Relaxed structures: Fm-3m RbCl(100) on F-43m BAs(110)

3 cells of RbCl(100) on 4 of BAs(110), with [001] along [1-10]; the film is strained by +3.2% and −2.7% in the plane and +0.3% along its normal. The learned potential PET-MAD placed the film on the substrate, for up to three pairs of terminations. DFT then relaxed up to 6 Å on each side of the interface, with the rest of the substrate held and the rest of the film rigid, and the same atoms of each slab alone.

The interface (56 As, 56 B, 18 Cl and 18 Rb atoms), relaxed in r2SCAN+rVV10:
148
Lattice="-6.7606 0 0 -3.3803 -9.5609 0 0 0 56" pbc="T T F"
As -6.764 -8.444 7.073
As -3.384 -8.444 7.073
As -6.764 -3.664 7.073
As -3.384 -3.664 7.073
B -8.454 -7.442 7.6
B -5.073 -7.442 7.6
B -5.073 -2.662 7.6
B -1.693 -2.662 7.6
As -8.451 -5.95 8.915
As -5.071 -5.95 8.915
B -6.762 -4.785 8.899
B -3.381 -4.785 8.899
As -5.071 -1.169 8.915
As -1.69 -1.169 8.915
B -3.381 -0.005 8.899
B -0.001 -0.005 8.899
As -6.758 -8.373 10.601
As -3.378 -8.373 10.601
B -8.448 -7.178 10.617
B -5.068 -7.178 10.617
As -6.758 -3.592 10.601
As -3.378 -3.592 10.601
B -5.068 -2.397 10.617
B -1.688 -2.397 10.617
As -8.451 -5.976 12.293
As -5.07 -5.976 12.293
B -6.761 -4.78 12.293
B -3.38 -4.78 12.293
As -5.07 -1.195 12.293
As -1.69 -1.195 12.293
B -3.38 0 12.293
B 0 0 12.293
As -6.761 -8.366 13.983
As -3.38 -8.366 13.983
B -8.451 -7.171 13.983
B -5.07 -7.171 13.983
As -6.761 -3.585 13.983
As -3.38 -3.585 13.983
B -5.07 -2.39 13.983
B -1.69 -2.39 13.983
As -8.451 -5.976 15.673
As -5.07 -5.976 15.673
B -6.761 -4.78 15.673
B -3.38 -4.78 15.673
As -5.07 -1.195 15.673
As -1.69 -1.195 15.673
B -3.38 0 15.673
B 0 0 15.673
As -6.761 -8.366 17.363
As -3.38 -8.366 17.363
B -8.451 -7.171 17.363
B -5.07 -7.171 17.363
As -6.761 -3.585 17.363
As -3.38 -3.585 17.363
B -5.07 -2.39 17.363
B -1.69 -2.39 17.363
As -8.451 -5.976 19.053
As -5.07 -5.976 19.053
B -6.761 -4.78 19.053
B -3.38 -4.78 19.053
As -5.07 -1.195 19.053
As -1.69 -1.195 19.053
B -3.38 0 19.053
B 0 0 19.053
As -6.761 -8.366 20.744
As -3.38 -8.366 20.744
B -8.451 -7.171 20.744
B -5.07 -7.171 20.744
As -6.761 -3.585 20.744
As -3.38 -3.585 20.744
B -5.07 -2.39 20.744
B -1.69 -2.39 20.744
As -8.451 -5.976 22.434
As -5.07 -5.976 22.434
B -6.761 -4.78 22.434
B -3.38 -4.78 22.434
As -5.07 -1.195 22.434
As -1.69 -1.195 22.434
B -3.38 0 22.434
B 0 0 22.434
As -6.761 -8.366 24.124
As -3.38 -8.366 24.124
B -8.451 -7.171 24.124
B -5.07 -7.171 24.124
As -6.761 -3.585 24.124
As -3.38 -3.585 24.124
B -5.07 -2.39 24.124
B -1.69 -2.39 24.124
As -8.451 -5.982 25.823
As -5.071 -5.982 25.823
B -6.761 -4.792 25.8
B -3.381 -4.789 25.804
As -5.072 -1.2 25.82
As -1.689 -1.199 25.82
B -6.761 -0.008 25.801
B -3.38 -0.01 25.801
As -6.761 -8.351 27.509
As -3.381 -8.347 27.508
B -8.45 -7.176 27.515
B -5.072 -7.176 27.515
As -6.761 -3.569 27.506
As -3.381 -3.559 27.504
B -5.071 -2.393 27.509
B -1.691 -2.393 27.509
B -6.761 -5.075 28.824
B -3.381 -5.045 28.833
B -6.761 -0.282 28.836
B -3.381 -0.301 28.818
As -8.458 -6.064 29.352
As -5.064 -6.064 29.352
As -5.077 -1.296 29.356
As -1.685 -1.296 29.355
Cl -3.383 -3.806 32.304
Rb -6.763 -3.756 32.393
Cl -6.761 -6.974 32.639
Rb -3.381 -6.97 32.568
Cl -6.761 -0.557 32.575
Rb -3.381 -0.603 32.603
Cl -6.767 -3.766 35.706
Rb -3.387 -3.787 35.705
Rb -6.766 -6.959 35.819
Cl -3.386 -6.958 35.812
Rb -6.765 -0.585 35.806
Cl -3.385 -0.606 35.813
Cl -6.767 -6.965 39.056
Rb -3.387 -6.965 39.056
Rb -6.767 -3.778 39.056
Cl -3.387 -3.778 39.056
Cl -6.767 -0.591 39.056
Rb -3.387 -0.591 39.056
Rb -6.767 -6.965 42.341
Cl -3.387 -6.965 42.341
Cl -6.767 -3.778 42.341
Rb -3.387 -3.778 42.341
Rb -6.767 -0.591 42.341
Cl -3.387 -0.591 42.341
Cl -6.774 -6.963 45.634
Rb -3.374 -6.956 45.63
Rb -6.754 -3.769 45.63
Cl -3.393 -3.776 45.634
Cl -6.774 -0.589 45.634
Rb -3.374 -0.582 45.63
Rb -6.766 -6.964 48.897
Cl -3.386 -6.965 48.899
Cl -6.767 -3.778 48.899
Rb -3.385 -3.777 48.897
Rb -6.766 -0.59 48.897
Cl -3.386 -0.592 48.899

The strained slab of Fm-3m RbCl(100) alone (18 Cl and 18 Rb atoms), relaxed in r2SCAN+rVV10:
36
Lattice="-6.7606 0 0 -3.3803 -9.5609 0 0 0 30.24" pbc="T T F"
Cl -6.765 -6.956 6.923
Rb -3.383 -6.956 6.943
Rb -6.764 -3.774 6.933
Cl -3.387 -3.766 6.93
Cl -6.763 -0.58 6.932
Rb -3.382 -0.579 6.944
Rb -6.764 -6.963 10.19
Cl -3.384 -6.962 10.186
Cl -6.768 -3.777 10.176
Rb -3.385 -3.773 10.184
Rb -6.765 -0.588 10.193
Cl -3.387 -0.586 10.189
Cl -6.769 -6.967 13.474
Rb -3.389 -6.967 13.474
Rb -6.769 -3.78 13.474
Cl -3.389 -3.78 13.474
Cl -6.769 -0.593 13.474
Rb -3.389 -0.593 13.474
Rb -6.769 -6.967 16.759
Cl -3.389 -6.967 16.759
Cl -6.769 -3.78 16.759
Rb -3.389 -3.78 16.759
Rb -6.769 -0.593 16.759
Cl -3.389 -0.593 16.759
Rb -3.376 -6.958 20.048
Rb -6.757 -3.771 20.048
Rb -3.376 -0.584 20.048
Cl -6.776 -6.965 20.052
Cl -3.396 -3.778 20.052
Cl -6.776 -0.591 20.052
Rb -6.768 -6.966 23.315
Cl -3.389 -6.967 23.317
Cl -6.769 -3.78 23.317
Rb -3.388 -3.779 23.315
Rb -6.768 -0.592 23.315
Cl -3.389 -0.594 23.317
